Relaxed structures from a DFT study of Ru(acac)3 adsorbed on bare Cu(111)

They can include metastable forms and reference structures, such as a clean host or a free molecule. Learned potentials proposed many of the starting structures, and made any amorphous part.

A slab (C15Cu108H21O6Ru), relaxed in r2SCAN+rVV10 with the first 54 atoms held:
151
Lattice="13.0813 0 0 -6.5407 11.3288 0 0 0 30" pbc="T T F"
Cu 2.907 0 5
Cu 7.267 0 5
Cu 11.628 0 5
Cu 0.727 1.259 5
Cu 5.087 1.259 5
Cu 9.448 1.259 5
Cu -1.454 2.518 5
Cu 2.907 2.518 5
Cu 7.267 2.518 5
Cu 0.727 3.776 5
Cu 5.087 3.776 5
Cu 9.448 3.776 5
Cu -1.454 5.035 5
Cu 2.907 5.035 5
Cu 7.267 5.035 5
Cu -3.634 6.294 5
Cu 0.727 6.294 5
Cu 5.087 6.294 5
Cu -1.454 7.553 5
Cu 2.907 7.553 5
Cu 7.267 7.553 5
Cu -3.634 8.811 5
Cu 0.727 8.811 5
Cu 5.087 8.811 5
Cu -5.814 10.07 5
Cu -1.454 10.07 5
Cu 2.907 10.07 5
Cu 1.454 0 7.056
Cu 5.814 0 7.056
Cu 10.174 0 7.056
Cu -0.727 1.259 7.056
Cu 3.634 1.259 7.056
Cu 7.994 1.259 7.056
Cu 1.454 2.518 7.056
Cu 5.814 2.518 7.056
Cu 10.174 2.518 7.056
Cu -0.727 3.776 7.056
Cu 3.634 3.776 7.056
Cu 7.994 3.776 7.056
Cu -2.907 5.035 7.056
Cu 1.454 5.035 7.056
Cu 5.814 5.035 7.056
Cu -0.727 6.294 7.056
Cu 3.634 6.294 7.056
Cu 7.994 6.294 7.056
Cu -2.907 7.553 7.056
Cu 1.454 7.553 7.056
Cu 5.814 7.553 7.056
Cu -5.087 8.811 7.056
Cu -0.727 8.811 7.056
Cu 3.634 8.811 7.056
Cu -2.907 10.07 7.056
Cu 1.454 10.07 7.056
Cu 5.814 10.07 7.056
Cu -0.001 0 9.121
Cu 6.536 1.242 9.091
Cu 2.165 1.253 9.112
Cu 10.899 1.255 9.111
Cu -0.011 2.503 9.13
Cu 4.356 2.505 9.095
Cu 8.718 2.498 9.089
Cu -2.169 3.773 9.145
Cu 2.171 3.767 9.095
Cu 6.534 3.763 9.095
Cu -0.031 5.022 9.135
Cu 4.357 5.021 9.097
Cu 8.712 5.03 9.082
Cu -2.177 6.259 9.133
Cu 2.174 6.277 9.091
Cu 6.529 6.284 9.093
Cu -0.01 7.539 9.093
Cu 4.352 7.536 9.094
Cu 8.714 7.539 9.089
Cu -2.189 8.797 9.09
Cu 2.172 8.793 9.093
Cu 6.53 8.797 9.094
Cu -4.371 10.059 9.094
Cu -0.005 10.057 9.092
Cu 4.352 10.054 9.093
Cu -2.184 11.316 9.089
Cu 2.175 11.31 9.095
Cu 5.082 1.24 11.13
Cu 9.412 1.22 11.124
Cu 2.919 2.511 11.131
Cu 7.241 2.492 11.127
Cu 0.754 3.777 11.127
Cu 5.081 3.76 11.141
Cu 9.382 3.776 11.07
Cu 2.911 5.026 11.136
Cu 7.238 5.025 11.129
Cu 0.736 6.298 11.113
Cu 5.075 6.275 11.142
Cu 9.416 6.288 11.122
Cu 2.903 7.537 11.136
Cu 7.253 7.531 11.138
Cu -1.461 7.56 11.123
Cu -3.643 8.786 11.121
Cu 0.722 8.802 11.13
Cu 5.072 8.775 11.137
Cu 2.891 10.041 11.136
Cu 7.253 10.032 11.126
Cu -1.457 10.052 11.13
Cu -3.626 11.303 11.103
Cu 0.712 11.306 11.141
Cu 5.072 11.262 11.119
Cu 0.741 1.244 11.21
Cu 11.641 2.477 11.156
Cu -1.462 5.04 11.36
O 11.186 2.409 13.078
H 2.82 0.265 13.358
H 8.721 3.785 13.478
C -1.696 4.816 13.485
H -2.379 5.653 13.64
O 0.578 1.358 13.71
H -0.385 7.156 13.741
C 10.796 3.473 13.786
H 1.214 6.381 13.817
H -4.203 9.943 13.875
C 0.771 0.112 14
C -0.414 5.022 14.083
H 3.27 9.826 14.095
C -4.338 11.011 14.052
C 0.201 6.377 14.23
C 9.387 3.434 14.286
H 6.597 9.479 14.328
C 6.312 10.524 14.329
H 9.101 2.415 14.544
O 0.221 4.054 14.594
Ru -0.836 2.308 14.843
H 4.455 8.729 14.809
C 5.008 10.817 14.782
C 4.002 9.714 14.905
H 9.25 4.091 15.143
H -3.978 11.253 15.059
O 11.152 0.636 15.158
H 0.29 6.596 15.298
H 3.462 9.8 15.848
O 0.495 1.792 16.253
O 11.151 3.182 16.346
C 0.392 1.845 17.521
C -1.741 3.069 17.597
H 2.473 1.727 17.949
H 1.634 0.183 17.986
C -0.669 2.419 18.216
H 9.313 3.32 18.195
H 10.256 4.803 18.193
C 1.548 1.237 18.259
C 10.291 3.74 18.439
H 1.436 1.322 19.338
H -0.636 2.407 19.295
H 10.48 3.623 19.504

A slab (C15Cu108H21O6Ru), relaxed in r2SCAN+rVV10 with the first 54 atoms held:
151
Lattice="13.0813 0 0 -6.5407 11.3288 0 0 0 30" pbc="T T F"
Cu 2.907 0 5
Cu 7.267 0 5
Cu 11.628 0 5
Cu 0.727 1.259 5
Cu 5.087 1.259 5
Cu 9.448 1.259 5
Cu -1.454 2.518 5
Cu 2.907 2.518 5
Cu 7.267 2.518 5
Cu 0.727 3.776 5
Cu 5.087 3.776 5
Cu 9.448 3.776 5
Cu -1.454 5.035 5
Cu 2.907 5.035 5
Cu 7.267 5.035 5
Cu -3.634 6.294 5
Cu 0.727 6.294 5
Cu 5.087 6.294 5
Cu -1.454 7.553 5
Cu 2.907 7.553 5
Cu 7.267 7.553 5
Cu -3.634 8.811 5
Cu 0.727 8.811 5
Cu 5.087 8.811 5
Cu -5.814 10.07 5
Cu -1.454 10.07 5
Cu 2.907 10.07 5
Cu 1.454 0 7.056
Cu 5.814 0 7.056
Cu 10.174 0 7.056
Cu -0.727 1.259 7.056
Cu 3.634 1.259 7.056
Cu 7.994 1.259 7.056
Cu 1.454 2.518 7.056
Cu 5.814 2.518 7.056
Cu 10.174 2.518 7.056
Cu -0.727 3.776 7.056
Cu 3.634 3.776 7.056
Cu 7.994 3.776 7.056
Cu -2.907 5.035 7.056
Cu 1.454 5.035 7.056
Cu 5.814 5.035 7.056
Cu -0.727 6.294 7.056
Cu 3.634 6.294 7.056
Cu 7.994 6.294 7.056
Cu -2.907 7.553 7.056
Cu 1.454 7.553 7.056
Cu 5.814 7.553 7.056
Cu -5.087 8.811 7.056
Cu -0.727 8.811 7.056
Cu 3.634 8.811 7.056
Cu -2.907 10.07 7.056
Cu 1.454 10.07 7.056
Cu 5.814 10.07 7.056
Cu 0.002 0.002 9.125
Cu 2.151 1.246 9.127
Cu 6.543 1.27 9.122
Cu -0.016 2.481 9.149
Cu 4.356 2.509 9.08
Cu 6.546 3.748 9.129
Cu 2.179 3.763 9.078
Cu 10.9 3.753 9.117
Cu -0.014 5.022 9.082
Cu 4.363 5.023 9.083
Cu 8.713 5.021 9.091
Cu -2.195 6.283 9.089
Cu 2.173 6.282 9.088
Cu 6.531 6.282 9.088
Cu -0.018 7.538 9.082
Cu 4.35 7.538 9.092
Cu 8.708 7.542 9.092
Cu -2.194 8.795 9.086
Cu 2.17 8.797 9.088
Cu 6.53 8.8 9.088
Cu -4.367 10.059 9.092
Cu -0.013 10.055 9.075
Cu 4.357 10.059 9.09
Cu -2.19 11.32 9.081
Cu 2.188 11.324 9.109
Cu 10.886 1.26 9.158
Cu 8.703 2.489 9.17
Cu 5.049 1.242 11.105
Cu 2.914 2.504 11.11
Cu 0.748 3.791 11.064
Cu 5.057 3.769 11.126
Cu 9.426 3.803 11.124
Cu 2.914 5.033 11.111
Cu 7.25 5.043 11.117
Cu -1.465 5.064 11.117
Cu 0.719 6.296 11.111
Cu 5.076 6.278 11.131
Cu 9.434 6.296 11.131
Cu -1.466 7.546 11.137
Cu 2.899 7.525 11.139
Cu 7.256 7.534 11.128
Cu -3.643 8.787 11.134
Cu 0.713 8.778 11.108
Cu 5.081 8.773 11.131
Cu -1.48 10.041 11.106
Cu 2.906 10.005 11.116
Cu 7.271 10.023 11.116
Cu -3.631 11.293 11.129
Cu 0.69 11.285 11.061
Cu 5.089 11.269 11.12
Cu 9.457 1.202 11.232
Cu 11.593 2.538 11.225
Cu 0.733 1.211 11.311
Cu 7.233 2.527 11.321
O 9.072 0.883 13.298
O -1.122 2.863 13.294
H 0.805 4.566 13.336
H 0.621 10.492 13.339
C 7.836 1.208 13.536
C 0.111 2.53 13.545
C 7.383 2.542 13.644
H 5.863 0.328 13.742
C 0.551 1.194 13.662
H 1.619 1.055 13.802
H 6.313 2.669 13.786
H 2.089 3.394 13.761
H 6.555 5.051 13.822
C 6.916 0.08 13.884
C 1.038 3.651 13.892
H -5.191 10.009 13.85
H 6.269 9.3 14.049
C 12.825 0.103 14.126
C 8.176 3.646 14.104
H 8.162 5.779 14.063
Ru 10.507 1.888 14.425
O 9.392 3.575 14.438
C 7.502 4.962 14.356
C 6.935 10.103 14.369
O 11.614 0.196 14.47
H 0.844 3.87 14.949
H 0.56 11.203 14.945
H 7.314 5.056 15.431
H 7.099 9.986 15.445
O 9.269 1.122 15.802
O -1.368 2.701 15.802
C 9.402 1.296 17.058
C 11.502 2.648 17.058
H 7.356 1.081 17.615
H -0.494 4.405 17.577
C 10.429 2.007 17.687
H 0.436 2.918 17.699
H 1.739 10.914 17.657
C 8.325 0.652 17.884
C -0.546 3.358 17.885
H 10.395 2.06 18.766
H -0.763 3.306 18.949
H 8.489 0.785 18.951

A slab (C15Cu108H21O6Ru), relaxed in r2SCAN+rVV10 with the first 54 atoms held:
151
Lattice="13.0813 0 0 -6.5407 11.3288 0 0 0 30" pbc="T T F"
Cu 2.907 0 5
Cu 7.267 0 5
Cu 11.628 0 5
Cu 0.727 1.259 5
Cu 5.087 1.259 5
Cu 9.448 1.259 5
Cu -1.454 2.518 5
Cu 2.907 2.518 5
Cu 7.267 2.518 5
Cu 0.727 3.776 5
Cu 5.087 3.776 5
Cu 9.448 3.776 5
Cu -1.454 5.035 5
Cu 2.907 5.035 5
Cu 7.267 5.035 5
Cu -3.634 6.294 5
Cu 0.727 6.294 5
Cu 5.087 6.294 5
Cu -1.454 7.553 5
Cu 2.907 7.553 5
Cu 7.267 7.553 5
Cu -3.634 8.811 5
Cu 0.727 8.811 5
Cu 5.087 8.811 5
Cu -5.814 10.07 5
Cu -1.454 10.07 5
Cu 2.907 10.07 5
Cu 1.454 0 7.056
Cu 5.814 0 7.056
Cu 10.174 0 7.056
Cu -0.727 1.259 7.056
Cu 3.634 1.259 7.056
Cu 7.994 1.259 7.056
Cu 1.454 2.518 7.056
Cu 5.814 2.518 7.056
Cu 10.174 2.518 7.056
Cu -0.727 3.776 7.056
Cu 3.634 3.776 7.056
Cu 7.994 3.776 7.056
Cu -2.907 5.035 7.056
Cu 1.454 5.035 7.056
Cu 5.814 5.035 7.056
Cu -0.727 6.294 7.056
Cu 3.634 6.294 7.056
Cu 7.994 6.294 7.056
Cu -2.907 7.553 7.056
Cu 1.454 7.553 7.056
Cu 5.814 7.553 7.056
Cu -5.087 8.811 7.056
Cu -0.727 8.811 7.056
Cu 3.634 8.811 7.056
Cu -2.907 10.07 7.056
Cu 1.454 10.07 7.056
Cu 5.814 10.07 7.056
Cu 2.178 1.245 9.091
Cu 6.533 1.242 9.086
Cu 10.892 1.247 9.112
Cu -0.009 2.506 9.094
Cu 4.354 2.504 9.093
Cu 8.716 2.513 9.108
Cu 2.175 3.764 9.089
Cu 6.527 3.76 9.088
Cu -0.025 5.02 9.127
Cu 4.353 5.02 9.09
Cu 8.718 5.007 9.111
Cu -2.17 6.263 9.122
Cu 2.17 6.276 9.083
Cu 6.532 6.284 9.081
Cu -0.001 7.537 9.085
Cu 4.347 7.538 9.082
Cu 8.717 7.544 9.076
Cu -2.187 8.796 9.086
Cu 2.184 8.815 9.128
Cu 6.532 8.807 9.077
Cu -4.362 10.063 9.082
Cu -0.008 10.051 9.091
Cu -2.185 11.315 9.093
Cu 2.178 11.301 9.124
Cu 6.517 11.32 9.114
Cu 10.89 3.78 9.159
Cu 4.335 10.078 9.157
Cu 0.762 1.247 11.129
Cu 5.064 1.236 11.133
Cu 9.414 1.244 11.106
Cu -1.425 2.493 11.116
Cu 2.911 2.498 11.134
Cu 7.214 2.49 11.122
Cu 0.744 3.752 11.116
Cu 5.066 3.756 11.138
Cu 2.904 5.013 11.127
Cu 7.223 5.018 11.1
Cu 0.741 6.293 11.123
Cu 5.073 6.263 11.126
Cu 9.432 6.298 11.077
Cu 2.901 7.512 11.118
Cu 7.26 7.53 11.099
Cu -1.457 7.555 11.118
Cu -3.638 8.798 11.123
Cu 0.695 8.782 11.127
Cu 5.088 8.758 11.079
Cu -5.795 10.04 11.098
Cu -1.473 10.052 11.131
Cu -3.635 11.306 11.136
Cu 0.688 11.31 11.112
Cu 11.659 0.007 11.196
Cu 9.4 3.731 11.196
Cu -1.42 5.035 11.316
Cu 2.858 10.035 11.312
O 11.326 0.237 13.27
O 9.717 3.519 13.275
C 10.24 4.675 13.541
H 8.307 5.622 13.468
H 6.184 9.456 13.462
C 4.258 10.415 13.549
C -1.446 4.907 13.634
H -3.411 6.768 13.659
H 4.815 8.319 13.672
C 2.864 10.192 13.653
H -1.157 5.943 13.79
H 2.565 9.16 13.81
H 1.132 5.393 13.903
C 9.293 5.774 13.912
C 5.202 9.312 13.917
H 0.28 9.744 13.916
H 6.335 0.123 14.006
H 1.642 3.692 13.997
C -0.475 3.954 14.088
C 1.906 11.159 14.105
Ru 10.538 1.886 14.339
O 8.707 1.026 14.409
O -0.716 2.753 14.388
C 0.922 4.427 14.363
C 0.501 10.707 14.376
H 9.177 5.715 15.001
H 5.328 9.377 15.004
H 1.055 4.504 15.447
H 0.363 10.633 15.459
O 11.163 0.574 15.719
O 9.962 3.216 15.722
C 11.147 0.79 16.975
C 10.122 3.063 16.977
H -2.846 5.115 17.542
H 6.152 10.733 17.451
C 10.676 1.945 17.607
H 8.609 4.444 17.564
H 4.524 10.1 17.657
C 9.653 4.228 17.802
C 5.149 10.985 17.799
H 10.738 1.972 18.686
H 9.748 4.042 18.869
H 5.184 11.227 18.859

A slab (C15Cu108H21O6Ru, net moment 1 μB), relaxed in r2SCAN+rVV10 with the first 54 atoms held:
151
Lattice="13.0813 0 0 -6.5407 11.3288 0 0 0 30" pbc="T T F"
Cu 2.907 0 5
Cu 7.267 0 5
Cu 11.628 0 5
Cu 0.727 1.259 5
Cu 5.087 1.259 5
Cu 9.448 1.259 5
Cu -1.454 2.518 5
Cu 2.907 2.518 5
Cu 7.267 2.518 5
Cu 0.727 3.776 5
Cu 5.087 3.776 5
Cu 9.448 3.776 5
Cu -1.454 5.035 5
Cu 2.907 5.035 5
Cu 7.267 5.035 5
Cu -3.634 6.294 5
Cu 0.727 6.294 5
Cu 5.087 6.294 5
Cu -1.454 7.553 5
Cu 2.907 7.553 5
Cu 7.267 7.553 5
Cu -3.634 8.811 5
Cu 0.727 8.811 5
Cu 5.087 8.811 5
Cu -5.814 10.07 5
Cu -1.454 10.07 5
Cu 2.907 10.07 5
Cu 1.454 0 7.056
Cu 5.814 0 7.056
Cu 10.174 0 7.056
Cu -0.727 1.259 7.056
Cu 3.634 1.259 7.056
Cu 7.994 1.259 7.056
Cu 1.454 2.518 7.056
Cu 5.814 2.518 7.056
Cu 10.174 2.518 7.056
Cu -0.727 3.776 7.056
Cu 3.634 3.776 7.056
Cu 7.994 3.776 7.056
Cu -2.907 5.035 7.056
Cu 1.454 5.035 7.056
Cu 5.814 5.035 7.056
Cu -0.727 6.294 7.056
Cu 3.634 6.294 7.056
Cu 7.994 6.294 7.056
Cu -2.907 7.553 7.056
Cu 1.454 7.553 7.056
Cu 5.814 7.553 7.056
Cu -5.087 8.811 7.056
Cu -0.727 8.811 7.056
Cu 3.634 8.811 7.056
Cu -2.907 10.07 7.056
Cu 1.454 10.07 7.056
Cu 5.814 10.07 7.056
Cu 2.172 1.243 9.095
Cu 6.534 1.247 9.105
Cu 10.893 1.247 9.1
Cu -0.008 2.504 9.098
Cu 4.356 2.506 9.111
Cu 8.712 2.507 9.102
Cu 2.171 3.764 9.096
Cu 6.528 3.762 9.111
Cu 10.894 3.763 9.101
Cu -0.009 5.023 9.098
Cu 4.355 5.015 9.108
Cu 8.716 5.022 9.096
Cu -2.186 6.281 9.099
Cu 2.171 6.28 9.094
Cu 6.533 6.282 9.096
Cu -0.009 7.538 9.098
Cu 4.351 7.54 9.094
Cu 8.715 7.539 9.098
Cu -2.187 8.799 9.102
Cu 2.171 8.797 9.098
Cu 6.534 8.799 9.095
Cu -4.368 10.054 9.097
Cu -0.008 10.059 9.103
Cu 4.352 10.057 9.098
Cu -2.187 11.315 9.1
Cu 2.171 11.318 9.104
Cu 6.535 11.314 9.094
Cu 0.71 1.236 11.131
Cu 5.076 1.233 11.141
Cu 9.439 1.244 11.139
Cu 2.887 2.497 11.121
Cu 7.26 2.497 11.149
Cu 11.617 2.499 11.141
Cu 0.711 3.759 11.133
Cu 9.439 3.759 11.143
Cu -1.465 5.016 11.142
Cu 2.89 5.018 11.132
Cu 7.263 5.019 11.123
Cu 0.714 6.274 11.14
Cu 5.073 6.279 11.126
Cu 9.44 6.277 11.135
Cu -1.465 7.532 11.141
Cu 2.896 7.527 11.133
Cu 7.259 7.538 11.13
Cu -3.645 8.791 11.142
Cu 0.711 8.788 11.133
Cu 5.08 8.789 11.132
Cu -1.466 10.048 11.146
Cu 2.895 10.046 11.125
Cu 7.256 10.05 11.14
Cu -3.647 11.304 11.13
Cu 0.712 11.31 11.15
Cu 5.08 11.31 11.129
Cu 5.077 3.754 11.187
H 2.516 9.64 13.412
H 2.534 2.947 13.653
H 7.669 5.479 13.715
H 5.997 6.081 13.846
H 2.819 1.194 13.86
H 4.325 4.459 13.941
H 3.567 10.994 13.852
C 2.978 2.183 14.295
C 4.993 3.691 14.312
C 6.762 5.473 14.329
C 2.971 10.177 14.261
C 4.437 2.412 14.541
C 6.315 4.066 14.57
O 7.91 0.49 14.76
H 3.612 9.469 14.785
O 5.073 1.409 14.987
O 7.226 3.299 15.045
C 1.883 10.718 15.133
H 2.463 2.2 15.261
H 7.033 5.922 15.29
Ru 6.789 1.608 16.014
C 1.474 9.954 16.242
H 1.967 9.002 16.38
O 8.485 1.821 17.031
O 6.319 0.034 17.14
C 0.439 10.262 17.118
O 5.694 2.718 17.26
H 10.633 3.071 17.904
H -1.04 8.984 17.945
C 8.578 2.554 18.073
H 0.615 8.368 18.139
C -0.003 9.263 18.144
C 6.193 3.304 18.279
H 4.723 4.836 18.427
C 9.963 2.632 18.646
C 7.533 3.258 18.682
H 10.329 1.623 18.848
C 5.201 4.101 19.077
H 0.02 9.723 19.134
H 4.415 3.436 19.44
H 10.001 3.222 19.558
H 7.788 3.826 19.566
H 5.662 4.608 19.921

A slab (C15Cu108H21O6Ru), relaxed in rev-vdW-DF2 with the first 54 atoms held:
151
Lattice="13.2553 0 0 -6.6277 11.4794 0 0 0 30.399" pbc="T T F"
Cu 2.946 0 5.066
Cu 7.364 0 5.066
Cu 11.783 0 5.066
Cu 0.737 1.276 5.066
Cu 5.155 1.276 5.066
Cu 9.574 1.276 5.066
Cu -1.473 2.551 5.066
Cu 2.946 2.551 5.066
Cu 7.364 2.551 5.066
Cu 0.737 3.826 5.066
Cu 5.155 3.826 5.066
Cu 9.574 3.826 5.066
Cu -1.473 5.102 5.066
Cu 2.946 5.102 5.066
Cu 7.364 5.102 5.066
Cu -3.682 6.378 5.066
Cu 0.737 6.378 5.066
Cu 5.155 6.378 5.066
Cu -1.473 7.654 5.066
Cu 2.946 7.654 5.066
Cu 7.364 7.654 5.066
Cu -3.682 8.928 5.066
Cu 0.737 8.928 5.066
Cu 5.155 8.928 5.066
Cu -5.891 10.204 5.066
Cu -1.473 10.204 5.066
Cu 2.946 10.204 5.066
Cu 1.473 0 7.15
Cu 5.891 0 7.15
Cu 10.309 0 7.15
Cu -0.737 1.276 7.15
Cu 3.682 1.276 7.15
Cu 8.1 1.276 7.15
Cu 1.473 2.551 7.15
Cu 5.891 2.551 7.15
Cu 10.309 2.551 7.15
Cu -0.737 3.826 7.15
Cu 3.682 3.826 7.15
Cu 8.1 3.826 7.15
Cu -2.946 5.102 7.15
Cu 1.473 5.102 7.15
Cu 5.891 5.102 7.15
Cu -0.737 6.378 7.15
Cu 3.682 6.378 7.15
Cu 8.1 6.378 7.15
Cu -2.946 7.654 7.15
Cu 1.473 7.654 7.15
Cu 5.891 7.654 7.15
Cu -5.155 8.928 7.15
Cu -0.737 8.928 7.15
Cu 3.682 8.928 7.15
Cu -2.946 10.204 7.15
Cu 1.473 10.204 7.15
Cu 5.891 10.204 7.15
Cu 2.197 1.265 9.214
Cu 6.617 1.253 9.212
Cu 11.045 1.273 9.247
Cu -0.024 2.537 9.248
Cu 4.41 2.534 9.216
Cu 8.83 2.526 9.204
Cu 2.195 3.812 9.216
Cu 6.617 3.809 9.213
Cu 4.41 5.084 9.217
Cu 8.826 5.093 9.197
Cu 2.201 6.357 9.21
Cu 6.613 6.364 9.212
Cu -0.012 7.635 9.211
Cu 4.407 7.634 9.215
Cu 8.828 7.638 9.208
Cu -2.221 8.909 9.21
Cu 2.199 8.908 9.214
Cu 6.613 8.908 9.211
Cu -4.429 10.188 9.208
Cu -0.009 10.186 9.213
Cu 4.406 10.187 9.215
Cu -2.216 11.461 9.21
Cu 2.2 11.456 9.213
Cu 6.616 11.468 9.221
Cu -2.196 3.818 9.282
Cu -0.035 5.084 9.257
Cu -2.207 6.337 9.252
Cu 9.502 3.815 11.208
Cu 0.742 1.241 11.287
Cu 5.139 1.247 11.284
Cu 9.535 1.231 11.271
Cu 2.942 2.528 11.284
Cu 7.33 2.516 11.271
Cu 0.751 3.81 11.281
Cu 5.138 3.801 11.289
Cu 2.939 5.082 11.287
Cu 7.327 5.086 11.273
Cu 0.741 6.371 11.257
Cu 5.136 6.352 11.291
Cu 9.537 6.366 11.262
Cu 2.936 7.63 11.287
Cu 7.344 7.628 11.288
Cu -1.485 7.655 11.269
Cu -3.698 8.901 11.274
Cu 0.726 8.912 11.281
Cu 5.138 8.889 11.289
Cu -1.487 10.181 11.285
Cu 2.927 10.171 11.289
Cu 7.349 10.163 11.261
Cu 0.716 11.449 11.292
Cu 5.144 11.411 11.283
Cu -3.687 11.45 11.257
Cu 11.791 2.502 11.367
Cu -1.484 5.111 11.539
O 11.355 2.547 13.352
H 8.823 3.967 13.503
H 2.493 0.183 13.713
C -1.755 4.966 13.697
H -2.435 5.825 13.792
H -0.404 7.296 13.938
C 10.88 3.634 13.982
H 1.181 6.472 14.029
H -4.777 10.022 14.092
O 0.42 1.467 14.297
C -0.495 5.169 14.35
C 9.429 3.606 14.364
H 2.943 10.319 14.429
C -4.776 11.079 14.392
C 0.47 0.187 14.458
C 0.165 6.511 14.454
H 9.109 2.584 14.604
H 6.192 9.754 14.649
C 6.007 10.825 14.733
O 0.085 4.204 14.951
Ru -1.037 2.505 15.237
H 9.227 4.274 15.211
H 4.023 9.155 15.232
C 4.728 11.207 15.184
C 3.633 10.179 15.28
H -4.333 11.158 15.401
H 0.271 6.768 15.521
O 11.025 0.91 15.561
H 3.056 10.324 16.203
O 11.035 3.535 16.578
O 0.126 2.017 16.795
C 11.124 3.534 17.854
C -0.065 2.194 18.051
H 10.068 5.367 18.192
H 9.062 3.913 18.286
C 10.047 4.327 18.549
C -1.139 2.892 18.61
H 1.12 0.527 18.684
H 1.965 2.082 18.716
C 1.002 1.593 18.927
H 10.163 4.317 19.639
H -1.187 2.977 19.693
H 0.769 1.702 19.992

A slab (C15Cu108H21O6Ru), relaxed in vdW-DF2 with the first 54 atoms held:
151
Lattice="13.7917 0 0 -6.8958 11.9439 0 0 0 31.629" pbc="T T F"
Cu 3.065 0 5.271
Cu 7.662 0 5.271
Cu 12.259 0 5.271
Cu 0.766 1.327 5.271
Cu 5.363 1.327 5.271
Cu 9.961 1.327 5.271
Cu -1.533 2.655 5.271
Cu 3.065 2.655 5.271
Cu 7.662 2.655 5.271
Cu 0.767 3.981 5.271
Cu 5.363 3.981 5.271
Cu 9.961 3.981 5.271
Cu -1.533 5.308 5.271
Cu 3.065 5.308 5.271
Cu 7.662 5.308 5.271
Cu -3.831 6.636 5.271
Cu 0.766 6.636 5.271
Cu 5.363 6.636 5.271
Cu -1.533 7.963 5.271
Cu 3.065 7.963 5.271
Cu 7.662 7.963 5.271
Cu -3.831 9.289 5.271
Cu 0.767 9.289 5.271
Cu 5.363 9.289 5.271
Cu -6.13 10.617 5.271
Cu -1.533 10.617 5.271
Cu 3.065 10.617 5.271
Cu 1.533 0 7.439
Cu 6.13 0 7.439
Cu 10.726 0 7.439
Cu -0.766 1.327 7.439
Cu 3.831 1.327 7.439
Cu 8.428 1.327 7.439
Cu 1.533 2.655 7.439
Cu 6.13 2.655 7.439
Cu 10.726 2.655 7.439
Cu -0.766 3.981 7.439
Cu 3.831 3.981 7.439
Cu 8.428 3.981 7.439
Cu -3.065 5.308 7.439
Cu 1.533 5.308 7.439
Cu 6.13 5.308 7.439
Cu -0.767 6.636 7.439
Cu 3.831 6.636 7.439
Cu 8.428 6.636 7.439
Cu -3.065 7.963 7.439
Cu 1.533 7.963 7.439
Cu 6.13 7.963 7.439
Cu -5.363 9.289 7.439
Cu -0.767 9.289 7.439
Cu 3.831 9.289 7.439
Cu -3.065 10.617 7.439
Cu 1.533 10.617 7.439
Cu 6.13 10.617 7.439
Cu 2.282 1.308 9.58
Cu 6.881 1.294 9.582
Cu 11.489 1.323 9.628
Cu -0.035 2.63 9.626
Cu 4.584 2.628 9.587
Cu 9.183 2.616 9.566
Cu 2.281 3.957 9.581
Cu 6.88 3.954 9.582
Cu -0.043 5.278 9.631
Cu 4.584 5.28 9.587
Cu 9.181 5.292 9.56
Cu -2.297 6.576 9.634
Cu 2.287 6.605 9.577
Cu 6.876 6.612 9.581
Cu -0.018 7.935 9.58
Cu 4.58 7.934 9.586
Cu 9.181 7.938 9.575
Cu -2.315 9.259 9.578
Cu 2.283 9.259 9.587
Cu 6.875 9.258 9.579
Cu -4.612 10.59 9.574
Cu -0.014 10.588 9.584
Cu 4.577 10.59 9.583
Cu -2.309 11.916 9.579
Cu 2.286 11.908 9.581
Cu 6.878 11.923 9.587
Cu -2.28 3.963 9.678
Cu 9.865 3.956 11.645
Cu 0.77 1.272 11.739
Cu 5.339 1.284 11.746
Cu 9.907 1.266 11.721
Cu 3.055 2.614 11.745
Cu 7.616 2.603 11.731
Cu 0.783 3.95 11.73
Cu 3.054 5.273 11.747
Cu 7.613 5.279 11.734
Cu 0.769 6.618 11.704
Cu 9.915 6.609 11.717
Cu 7.633 7.923 11.748
Cu -1.553 7.954 11.728
Cu -3.855 9.246 11.733
Cu 0.748 9.259 11.744
Cu -1.555 10.58 11.746
Cu 7.638 10.558 11.711
Cu -3.842 11.899 11.709
Cu 5.344 11.855 11.736
Cu 5.339 3.94 11.751
Cu 5.336 6.595 11.753
Cu 3.049 7.927 11.751
Cu 5.339 9.235 11.753
Cu 3.038 10.57 11.758
Cu 0.736 11.898 11.756
Cu 12.267 2.577 11.859
Cu -1.54 5.32 12.077
O 11.931 2.687 13.973
H 9.344 4.096 14.188
H 2.506 0.046 14.331
C -1.753 5.094 14.402
H -2.426 5.944 14.494
C 11.417 3.752 14.598
H 1.168 6.639 14.633
H -0.422 7.431 14.629
H -5.056 10.392 14.768
O 0.481 1.412 14.953
C 9.96 3.686 15.002
C -0.467 5.289 14.997
C -5.01 11.446 15.045
C 0.18 6.654 15.1
C 0.51 0.133 15.154
H 9.658 2.653 15.177
H 3.217 10.792 15.214
H 6.471 10.194 15.436
O 0.173 4.318 15.546
C 6.306 11.262 15.491
Ru -0.96 2.566 15.915
H 9.774 4.282 15.896
C 5.029 11.675 15.929
H 4.282 9.632 16.022
H -4.529 11.527 16.026
C 3.91 10.655 16.052
H 0.324 6.894 16.157
O 11.597 0.935 16.262
H 3.35 10.822 16.974
O 11.659 3.683 17.293
O 0.233 2.068 17.515
C -1.97 3.746 18.568
C 0.073 2.33 18.766
H -2.953 5.629 18.889
H 9.791 4.227 19.08
C -0.957 3.113 19.31
C 10.794 4.611 19.283
H 2.115 2.09 19.384
H 1.139 0.631 19.529
C 1.129 1.715 19.668
H -0.959 3.258 20.381
H 10.957 4.637 20.36
H 0.948 1.94 20.718
